Relaxed structures from a DFT study of a Si vacancy near the interface of pseudomorphic Si0.5Ge0.5 on Si(001)

They can include metastable forms and reference structures, such as a clean host or a free molecule. Learned potentials proposed many of the starting structures, and made any amorphous part.

A periodic cell (Ge60Si179, charge -1, net moment 1 μB), relaxed in r2SCAN:
239
Lattice="12.174 0 0 0 12.174 0 0 0 33.1968" pbc="T T T"
Ge 7.897 0.593 0.693
Si 11.578 1.816 0.676
Si 3.031 3.02 0.729
Si 6.66 4.265 0.672
Ge 10.333 5.468 0.668
Ge 1.819 6.667 0.714
Si 5.451 7.962 0.688
Ge 9.104 9.159 0.704
Ge 0.613 10.306 0.699
Si 4.254 11.57 0.726
Ge 0.018 0.019 2.114
Si 3.647 1.208 2.115
Ge 7.244 2.454 2.112
Ge 10.991 3.628 2.104
Si 2.408 4.816 2.115
Ge 6.068 6.11 2.058
Ge 9.78 7.316 2.134
Si 1.221 8.495 2.127
Si 4.886 9.762 2.1
Si 8.475 10.962 2.131
Si 1.859 0.614 3.52
Si 5.442 1.792 3.524
Ge 9.123 3.043 3.529
Si 0.622 4.258 3.527
Ge 4.226 5.475 3.507
Ge 7.895 6.73 3.534
Si 11.632 7.881 3.526
Ge 3.052 9.148 3.515
Si 6.678 10.363 3.518
Ge 10.315 11.558 3.516
Si 6.085 0.001 4.911
Si 0.026 6.067 4.899
Si 3.649 7.307 4.91
Si 7.289 8.566 4.907
Ge 10.996 9.705 4.918
Si 2.469 11.006 4.914
Ge 9.729 1.216 5.002
Ge 1.227 2.43 4.953
Ge 4.867 3.621 4.954
Ge 8.501 4.876 4.975
Si 7.857 0.619 6.343
Ge 1.848 6.663 6.325
Ge 5.478 7.906 6.301
Ge 9.127 9.094 6.337
Ge 0.651 10.425 6.348
Si 4.271 11.6 6.29
Si 11.582 1.821 6.39
Si 3.042 3.059 6.378
Si 6.694 4.221 6.368
Ge 10.399 5.481 6.363
Si 7.279 2.418 7.738
Si 11.004 3.633 7.747
Ge 4.865 9.783 7.714
Ge 8.565 10.994 7.742
Si 0.024 0.048 7.804
Ge 3.671 1.221 7.76
Si 2.473 4.855 7.764
Ge 6.093 6.056 7.766
Si 9.732 7.285 7.775
Ge 1.215 8.53 7.752
Ge 9.148 3.017 9.107
Si 7.934 6.698 9.14
Si 1.839 0.632 9.186
Si 5.5 1.869 9.166
Ge 0.643 4.248 9.182
Si 4.259 5.448 9.168
Ge 11.543 7.911 9.201
Ge 3.049 9.16 9.194
Ge 6.715 10.373 9.166
Si 10.401 11.554 9.164
Ge 8.531 4.878 10.539
Ge 6.13 0.067 10.596
Ge 9.772 1.186 10.586
Si 1.293 2.433 10.605
Si 4.853 3.647 10.559
Si 0.058 6.091 10.589
Ge 3.684 7.274 10.598
Ge 7.334 8.505 10.583
Si 10.943 9.762 10.582
Si 2.427 11.007 10.558
Si 7.96 0.622 12.032
Ge 11.646 1.803 12.013
Si 3.081 3.07 12.001
Ge 6.684 4.228 11.981
Ge 10.388 5.505 11.964
Si 1.852 6.653 11.995
Si 5.513 7.896 11.989
Si 9.147 9.192 11.98
Ge 0.62 10.371 11.969
Ge 4.24 11.608 11.976
Si 3.674 1.263 13.38
Si 7.352 2.426 13.4
Ge 10.987 3.668 13.424
Si 2.482 4.886 13.412
Ge 6.084 6.092 13.434
Ge 9.715 7.353 13.39
Ge 1.27 8.499 13.381
Ge 4.921 9.737 13.372
Si 8.584 10.985 13.387
Si 0.044 12.149 13.443
Ge 1.903 0.591 14.821
Ge 5.501 1.828 14.802
Si 9.125 3.073 14.789
Si 0.667 4.291 14.774
Si 7.925 6.684 14.817
Ge 11.577 7.955 14.817
Ge 6.763 10.386 14.813
Si 10.389 11.56 14.784
Si 4.261 5.516 14.865
Ge 3.118 9.091 14.854
Si 6.092 0.005 16.242
Ge 9.744 1.226 16.173
Ge 1.238 2.475 16.196
Si 4.883 3.68 16.183
Si 8.539 4.874 16.176
Ge 0.057 6.087 16.213
Ge 7.332 8.499 16.244
Si 10.998 9.791 16.21
Si 3.768 7.333 16.322
Ge 2.581 10.941 16.328
Si 6.707 4.27 17.536
Si 7.904 0.6 17.582
Si 11.572 1.837 17.578
Si 3.085 3.072 17.57
Si 10.352 5.47 17.563
Si 1.9 6.728 17.605
Si 9.192 9.147 17.582
Si 0.641 10.359 17.594
Si 5.547 8.062 17.789
Si 4.454 11.506 17.793
Si 12.169 0.006 18.926
Si 3.664 1.242 18.92
Si 7.28 2.441 18.915
Si 10.947 3.651 18.93
Si 2.46 4.879 18.943
Si 6.12 6.082 18.918
Si 9.785 7.305 18.926
Si 8.492 10.937 18.913
Si 1.329 8.565 18.958
Si 5.374 9.927 19.512
Si 1.827 0.613 20.277
Si 5.454 1.848 20.299
Si 9.112 3.029 20.272
Si 0.608 4.263 20.276
Si 4.28 5.499 20.293
Si 7.934 6.684 20.284
Si 11.626 7.924 20.278
Si 3.191 9.2 20.332
Si 10.315 11.554 20.257
Si 7.106 8.602 21.349
Si 5.946 11.982 21.35
Si 9.681 1.184 21.618
Si 1.187 2.428 21.632
Si 4.848 3.669 21.647
Si 8.511 4.85 21.631
Si 12.162 6.082 21.638
Si 10.904 9.727 21.615
Si 3.631 7.309 21.658
Si 2.389 10.96 21.662
Si 7.771 0.496 22.827
Si 8.966 9.132 22.828
Si 5.489 7.909 22.946
Si 11.515 1.813 22.975
Si 3.014 3.042 22.992
Si 6.678 4.253 22.992
Si 10.323 5.472 22.984
Si 1.801 6.688 22.999
Si 0.545 10.342 22.986
Si 4.243 11.581 22.952
Si 3.626 1.21 24.337
Si 7.253 2.354 24.261
Si 10.924 3.641 24.341
Si 6.068 6.089 24.336
Si 9.655 7.334 24.263
Si 1.177 8.521 24.342
Si 4.845 9.735 24.301
Si 8.455 10.932 24.268
Si 12.129 12.17 24.344
Si 2.405 4.862 24.355
Si 1.793 0.605 25.693
Si 5.453 1.816 25.687
Si 9.076 2.997 25.654
Si 0.573 4.253 25.706
Si 4.24 5.475 25.698
Si 7.889 6.69 25.689
Si 11.494 7.919 25.66
Si 3.022 9.13 25.679
Si 6.66 10.335 25.676
Si 10.28 11.549 25.663
Si 9.7 1.198 27.045
Si 8.488 4.84 27.029
Si 12.122 6.095 27.04
Si 3.621 7.304 27.049
Si 7.274 8.516 27.05
Si 10.91 9.737 27.042
Si 2.409 10.952 27.047
Si 6.059 12.161 27.047
Si 1.19 2.428 27.063
Si 4.852 3.643 27.053
Si 7.879 0.598 28.418
Si 11.534 1.812 28.411
Si 3.024 3.038 28.417
Si 6.674 4.25 28.419
Si 10.311 5.457 28.406
Si 1.787 6.7 28.404
Si 5.449 7.903 28.412
Si 9.095 9.125 28.419
Si 0.577 10.345 28.4
Si 4.234 11.56 28.413
Si 3.632 1.213 29.782
Si 7.279 2.423 29.788
Si 10.936 3.64 29.779
Si 2.413 4.873 29.771
Si 6.059 6.078 29.778
Si 9.703 7.289 29.772
Si 1.19 8.528 29.773
Si 4.846 9.731 29.771
Si 8.497 10.954 29.787
Si 12.161 12.168 29.777
Si 9.112 3.03 31.145
Si 0.6 4.247 31.138
Si 7.878 6.69 31.146
Si 11.537 7.907 31.127
Si 3.026 9.129 31.14
Si 6.664 10.344 31.142
Si 10.336 11.565 31.137
Si 1.816 0.599 31.154
Si 5.448 1.824 31.156
Si 4.237 5.477 31.151
Si 9.754 1.216 32.512
Si 1.222 2.43 32.522
Si 4.831 3.647 32.528
Si 8.472 4.851 32.497
Si 12.166 6.084 32.475
Si 3.652 7.316 32.511
Si 7.264 8.52 32.506
Si 10.94 9.738 32.488
Si 2.457 10.954 32.52
Si 6.043 12.162 32.509

A periodic cell (Ge60Si179, charge -1, net moment 1 μB), relaxed in r2SCAN:
239
Lattice="12.174 0 0 0 12.174 0 0 0 33.1968" pbc="T T T"
Ge 7.908 0.597 0.697
Si 11.588 1.82 0.684
Si 3.044 3.024 0.739
Si 6.673 4.267 0.68
Ge 10.343 5.474 0.675
Ge 1.833 6.673 0.724
Si 5.465 7.966 0.695
Ge 9.116 9.165 0.708
Ge 0.627 10.313 0.708
Si 4.267 11.573 0.732
Ge 0.023 0.023 2.119
Si 3.652 1.208 2.119
Ge 7.249 2.454 2.116
Ge 10.994 3.631 2.107
Si 2.413 4.819 2.119
Ge 6.073 6.111 2.061
Ge 9.783 7.32 2.136
Si 1.226 8.499 2.131
Si 4.891 9.764 2.104
Si 8.479 10.964 2.133
Si 1.861 0.615 3.521
Si 5.444 1.792 3.524
Ge 9.124 3.044 3.528
Si 0.624 4.26 3.527
Ge 4.228 5.477 3.508
Ge 7.897 6.732 3.534
Si 11.633 7.882 3.525
Ge 3.055 9.15 3.515
Si 6.68 10.364 3.518
Ge 10.316 11.559 3.514
Ge 1.222 2.429 4.948
Ge 4.861 3.62 4.949
Si 0.021 6.067 4.894
Si 3.645 7.307 4.909
Si 7.284 8.565 4.905
Ge 10.99 9.704 4.913
Si 2.463 11.004 4.912
Si 6.077 12.173 4.908
Ge 9.722 1.213 4.997
Ge 8.493 4.875 4.97
Si 7.847 0.618 6.334
Ge 1.841 6.662 6.317
Ge 5.471 7.906 6.297
Ge 9.12 9.094 6.329
Ge 0.642 10.419 6.341
Si 4.262 11.596 6.285
Si 11.573 1.817 6.378
Si 3.035 3.055 6.369
Si 6.683 4.221 6.36
Ge 10.39 5.48 6.352
Ge 3.652 1.214 7.75
Si 7.261 2.416 7.723
Si 10.987 3.628 7.728
Si 2.461 4.85 7.75
Ge 1.2 8.523 7.744
Ge 4.849 9.778 7.709
Ge 8.547 10.99 7.731
Si 0.005 0.041 7.789
Ge 6.08 6.053 7.76
Si 9.719 7.283 7.762
Si 5.479 1.862 9.148
Ge 9.128 3.016 9.084
Si 7.921 6.697 9.127
Si 10.38 11.551 9.147
Si 1.815 0.622 9.168
Ge 0.626 4.239 9.157
Si 4.241 5.445 9.155
Ge 11.526 7.902 9.19
Ge 3.03 9.152 9.186
Ge 6.697 10.369 9.157
Si 4.827 3.639 10.535
Ge 8.518 4.873 10.517
Si 2.398 10.999 10.544
Ge 6.105 0.063 10.582
Ge 9.74 1.185 10.559
Si 1.258 2.421 10.577
Si 0.037 6.072 10.568
Ge 3.653 7.263 10.589
Ge 7.311 8.497 10.57
Si 10.916 9.755 10.559
Ge 6.666 4.22 11.94
Ge 10.379 5.477 11.949
Ge 0.583 10.366 11.948
Si 7.936 0.618 12.011
Ge 11.604 1.806 11.986
Si 3.041 3.059 11.961
Si 1.816 6.638 11.983
Si 5.486 7.885 11.971
Si 9.126 9.18 11.961
Ge 4.21 11.607 11.957
Si 3.634 1.269 13.349
Ge 4.881 9.729 13.343
Si 7.336 2.433 13.367
Ge 10.955 3.647 13.434
Si 2.432 4.852 13.385
Ge 6.052 6.066 13.399
Ge 9.703 7.329 13.355
Ge 1.206 8.486 13.357
Si 8.559 10.977 13.36
Si 12.162 12.152 13.405
Ge 5.471 1.866 14.744
Ge 1.834 0.618 14.763
Si 9.09 3.044 14.799
Si 0.635 4.273 14.788
Si 4.219 5.465 14.808
Si 7.917 6.628 14.754
Ge 11.527 7.946 14.826
Ge 3.057 9.085 14.803
Ge 6.731 10.378 14.77
Si 10.354 11.55 14.771
Si 6.059 0.045 16.143
Ge 7.337 8.451 16.135
Ge 9.693 1.186 16.189
Ge 1.208 2.455 16.221
Si 4.863 3.679 16.187
Si 8.515 4.855 16.176
Ge 0.018 6.078 16.219
Si 3.68 7.276 16.213
Si 10.924 9.786 16.218
Ge 2.448 10.95 16.228
Si 7.826 0.552 17.581
Si 11.523 1.811 17.595
Si 3.079 3.047 17.589
Si 6.691 4.27 17.557
Si 10.318 5.466 17.576
Si 1.875 6.716 17.598
Si 5.508 7.936 17.567
Si 9.097 9.147 17.578
Si 0.577 10.352 17.593
Si 4.33 11.57 17.575
Si 3.641 1.196 18.938
Si 7.254 2.411 18.918
Si 10.924 3.645 18.941
Si 2.464 4.875 18.945
Si 6.129 6.114 18.928
Si 9.769 7.328 18.924
Si 1.358 8.579 18.946
Si 5.323 9.888 18.908
Si 8.038 10.78 18.939
Si 12.02 12.127 18.956
Si 3.314 9.226 20.246
Si 1.76 0.576 20.269
Si 5.484 1.722 20.335
Si 9.082 3.043 20.287
Si 0.607 4.261 20.276
Si 4.304 5.479 20.293
Si 7.916 6.813 20.32
Si 11.636 7.943 20.272
Si 10.063 11.477 20.255
Si 9.671 1.189 21.633
Si 1.205 2.423 21.629
Si 4.888 3.618 21.634
Si 8.506 4.913 21.624
Si 0.016 6.099 21.633
Si 3.717 7.341 21.626
Si 7.266 8.738 21.588
Si 10.915 9.742 21.626
Si 2.481 10.96 21.629
Si 6.151 11.963 21.585
Si 7.855 0.589 23
Si 11.537 1.806 22.967
Si 3.044 3.04 22.986
Si 6.699 4.267 23
Si 10.348 5.487 22.985
Si 1.857 6.721 22.968
Si 5.539 7.945 22.988
Si 9.103 9.115 23.001
Si 0.61 10.352 22.952
Si 4.302 11.588 22.99
Si 10.95 3.646 24.334
Si 2.445 4.882 24.333
Si 1.212 8.532 24.335
Si 0.005 12.171 24.337
Si 3.659 1.222 24.355
Si 7.303 2.434 24.358
Si 6.094 6.101 24.353
Si 9.738 7.303 24.361
Si 4.866 9.746 24.352
Si 8.53 10.958 24.359
Si 1.826 0.618 25.705
Si 5.478 1.837 25.719
Si 9.132 3.044 25.713
Si 0.609 4.267 25.69
Si 4.265 5.482 25.708
Si 7.917 6.69 25.723
Si 11.568 7.914 25.711
Si 3.038 9.137 25.703
Si 6.696 10.348 25.713
Si 10.355 11.565 25.712
Si 6.088 0.003 27.072
Si 9.748 1.22 27.075
Si 1.218 2.447 27.064
Si 4.87 3.659 27.078
Si 8.526 4.865 27.082
Si 0.003 6.087 27.07
Si 3.644 7.307 27.064
Si 7.304 8.522 27.075
Si 10.96 9.741 27.076
Si 2.432 10.964 27.065
Si 7.913 0.611 28.432
Si 11.572 1.835 28.435
Si 3.043 3.05 28.433
Si 6.697 4.258 28.442
Si 10.352 5.479 28.438
Si 1.827 6.697 28.436
Si 5.472 7.908 28.426
Si 9.129 9.134 28.437
Si 0.614 10.355 28.432
Si 4.259 11.569 28.429
Si 0.013 0.008 29.796
Si 3.649 1.22 29.793
Si 7.301 2.429 29.804
Si 10.962 3.654 29.803
Si 2.44 4.875 29.799
Si 6.08 6.085 29.795
Si 9.734 7.305 29.797
Si 1.22 8.531 29.794
Si 4.867 9.736 29.782
Si 8.521 10.963 29.798
Si 11.563 7.921 31.147
Si 6.685 10.35 31.149
Si 10.357 11.576 31.148
Si 1.837 0.608 31.171
Si 5.466 1.828 31.165
Si 9.132 3.039 31.158
Si 0.621 4.256 31.16
Si 4.261 5.48 31.172
Si 7.9 6.698 31.157
Si 3.05 9.133 31.156
Si 9.767 1.223 32.521
Si 1.237 2.436 32.536
Si 4.848 3.647 32.54
Si 8.486 4.857 32.507
Si 0.007 6.093 32.491
Si 3.669 7.319 32.524
Si 7.279 8.525 32.514
Si 10.957 9.749 32.5
Si 2.472 10.958 32.53
Si 6.056 12.164 32.515

A periodic cell (Ge60Si179, charge -1, net moment 1 μB), relaxed in r2SCAN:
239
Lattice="12.174 0 0 0 12.174 0 0 0 33.1968" pbc="T T T"
Ge 7.902 0.603 0.691
Si 11.582 1.825 0.674
Si 3.035 3.029 0.727
Si 6.663 4.273 0.668
Ge 10.336 5.477 0.667
Ge 1.824 6.675 0.714
Si 5.456 7.97 0.688
Ge 9.109 9.168 0.704
Ge 0.621 10.318 0.701
Si 4.26 11.579 0.725
Ge 0.021 0.028 2.114
Si 3.648 1.215 2.114
Ge 7.245 2.461 2.109
Ge 10.992 3.634 2.103
Si 2.41 4.822 2.114
Ge 6.07 6.115 2.056
Ge 9.781 7.322 2.133
Si 1.224 8.502 2.127
Si 4.888 9.769 2.099
Si 8.476 10.968 2.129
Si 1.861 0.617 3.52
Si 5.443 1.794 3.523
Ge 9.124 3.045 3.526
Si 0.624 4.26 3.526
Ge 4.229 5.476 3.506
Ge 7.897 6.73 3.533
Si 11.634 7.882 3.525
Ge 3.055 9.15 3.515
Si 6.681 10.365 3.517
Ge 10.316 11.559 3.514
Si 6.083 0.001 4.909
Si 0.026 6.066 4.898
Si 3.649 7.306 4.91
Si 7.288 8.564 4.906
Ge 10.994 9.703 4.915
Si 2.468 11.006 4.912
Ge 9.727 1.215 5
Ge 1.226 2.43 4.952
Ge 4.867 3.62 4.954
Ge 8.499 4.874 4.975
Si 7.856 0.614 6.34
Ge 1.849 6.657 6.324
Ge 5.478 7.9 6.302
Ge 9.125 9.087 6.335
Ge 0.65 10.417 6.344
Si 4.271 11.595 6.288
Si 11.581 1.815 6.387
Si 3.042 3.054 6.376
Si 6.694 4.215 6.37
Ge 10.399 5.475 6.362
Si 7.278 2.41 7.738
Si 11.001 3.624 7.746
Ge 1.211 8.521 7.749
Ge 4.861 9.775 7.712
Ge 8.559 10.986 7.738
Si 0.018 0.037 7.798
Ge 3.668 1.213 7.758
Si 2.472 4.846 7.764
Ge 6.09 6.048 7.77
Si 9.727 7.276 7.774
Ge 9.148 3.004 9.109
Si 7.932 6.683 9.144
Si 1.834 0.614 9.177
Si 5.498 1.857 9.164
Ge 0.642 4.233 9.181
Si 4.255 5.435 9.172
Ge 11.538 7.899 9.197
Ge 3.046 9.146 9.191
Ge 6.711 10.361 9.165
Si 10.395 11.542 9.158
Ge 8.528 4.86 10.545
Ge 6.125 0.053 10.594
Ge 9.769 1.168 10.586
Si 1.286 2.407 10.597
Si 4.851 3.631 10.561
Si 0.051 6.075 10.584
Ge 3.674 7.26 10.6
Ge 7.328 8.49 10.583
Si 10.933 9.749 10.575
Si 2.42 10.99 10.553
Si 7.956 0.603 12.031
Ge 11.646 1.78 12.015
Si 3.074 3.032 11.99
Ge 6.682 4.205 11.988
Ge 10.39 5.482 11.968
Si 1.838 6.638 11.994
Si 5.507 7.876 11.988
Si 9.142 9.175 11.978
Ge 0.608 10.356 11.961
Ge 4.234 11.586 11.971
Si 3.672 1.232 13.385
Si 7.348 2.398 13.41
Ge 10.982 3.64 13.427
Si 2.457 4.844 13.383
Ge 6.079 6.073 13.435
Ge 9.712 7.335 13.386
Ge 1.237 8.485 13.379
Ge 4.913 9.717 13.369
Si 8.58 10.968 13.386
Si 0.042 12.124 13.449
Ge 1.905 0.561 14.831
Ge 5.502 1.779 14.817
Si 9.124 3.046 14.795
Si 0.662 4.26 14.775
Si 4.238 5.442 14.819
Si 7.926 6.669 14.816
Ge 11.549 7.954 14.837
Ge 3.094 9.069 14.832
Ge 6.758 10.362 14.808
Si 10.382 11.547 14.787
Ge 9.742 1.206 16.186
Ge 1.251 2.45 16.208
Si 4.879 3.638 16.178
Si 8.533 4.854 16.168
Ge 0.025 6.059 16.2
Si 3.683 7.242 16.23
Ge 7.345 8.489 16.244
Si 10.942 9.788 16.24
Ge 2.574 10.898 16.343
Si 6.127 12.139 16.27
Si 6.71 4.221 17.52
Si 7.939 0.557 17.625
Si 11.577 1.832 17.579
Si 3.111 3.009 17.589
Si 10.329 5.468 17.563
Si 1.862 6.678 17.593
Si 5.484 7.872 17.623
Si 0.612 10.347 17.596
Si 9.129 9.22 17.663
Si 4.48 11.432 17.804
Si 0.013 0.014 18.935
Si 7.308 2.423 18.907
Si 10.947 3.655 18.927
Si 2.457 4.837 18.937
Si 6.094 6.01 18.892
Si 9.734 7.318 18.907
Si 1.234 8.512 18.934
Si 3.723 1.179 18.961
Si 8.375 10.964 19.111
Si 5.161 9.544 19.275
Si 7.866 6.741 20.239
Si 10.324 11.605 20.248
Si 1.851 0.605 20.28
Si 5.524 1.811 20.322
Si 9.112 3.07 20.276
Si 0.605 4.259 20.279
Si 4.268 5.466 20.291
Si 11.557 7.919 20.279
Si 3.069 9.106 20.304
Si 6.979 8.706 21.248
Si 6.203 12.056 21.483
Si 9.729 1.243 21.638
Si 1.219 2.433 21.633
Si 4.873 3.646 21.644
Si 8.486 4.913 21.617
Si 12.145 6.086 21.632
Si 10.907 9.77 21.6
Si 2.444 10.949 21.639
Si 3.591 7.27 21.659
Si 8.921 9.214 22.766
Si 5.448 7.949 22.914
Si 4.333 11.582 22.907
Si 7.87 0.64 22.953
Si 11.553 1.851 22.987
Si 3.039 3.046 22.993
Si 6.683 4.288 22.992
Si 10.304 5.507 22.976
Si 1.775 6.68 23.009
Si 0.576 10.359 22.97
Si 9.624 7.393 24.221
Si 12.155 0.013 24.338
Si 3.662 1.201 24.312
Si 7.293 2.454 24.336
Si 10.932 3.68 24.342
Si 6.07 6.134 24.309
Si 1.18 8.538 24.336
Si 4.847 9.758 24.304
Si 8.479 10.976 24.286
Si 2.411 4.866 24.357
Si 11.478 7.954 25.636
Si 1.822 0.621 25.681
Si 5.464 1.841 25.688
Si 9.113 3.059 25.701
Si 0.58 4.277 25.709
Si 4.247 5.507 25.683
Si 7.889 6.729 25.675
Si 3.023 9.152 25.678
Si 6.671 10.36 25.673
Si 10.311 11.567 25.67
Si 6.07 0.01 27.047
Si 9.717 1.221 27.049
Si 4.857 3.672 27.045
Si 8.504 4.896 27.046
Si 12.119 6.128 27.026
Si 3.626 7.327 27.045
Si 7.281 8.544 27.049
Si 10.924 9.758 27.049
Si 2.417 10.972 27.048
Si 1.201 2.444 27.054
Si 7.891 0.618 28.416
Si 11.55 1.829 28.413
Si 3.03 3.065 28.41
Si 6.681 4.275 28.413
Si 10.324 5.496 28.417
Si 1.788 6.726 28.396
Si 5.455 7.924 28.409
Si 9.104 9.146 28.42
Si 0.589 10.363 28.405
Si 4.244 11.579 28.411
Si 12.17 0.011 29.781
Si 3.638 1.234 29.775
Si 7.286 2.444 29.781
Si 10.944 3.661 29.774
Si 2.412 4.895 29.765
Si 6.063 6.097 29.776
Si 9.713 7.318 29.784
Si 1.2 8.546 29.776
Si 4.853 9.749 29.77
Si 8.504 10.973 29.787
Si 5.455 1.84 31.15
Si 9.119 3.047 31.14
Si 0.604 4.263 31.137
Si 4.239 5.493 31.147
Si 7.883 6.706 31.146
Si 11.547 7.928 31.134
Si 3.035 9.143 31.142
Si 6.671 10.358 31.141
Si 10.343 11.58 31.139
Si 1.825 0.615 31.153
Si 6.047 0.002 32.506
Si 9.757 1.231 32.51
Si 1.226 2.444 32.52
Si 4.833 3.66 32.523
Si 8.476 4.864 32.495
Si 12.169 6.098 32.477
Si 3.657 7.328 32.512
Si 7.268 8.533 32.507
Si 10.947 9.755 32.493
Si 2.463 10.968 32.519
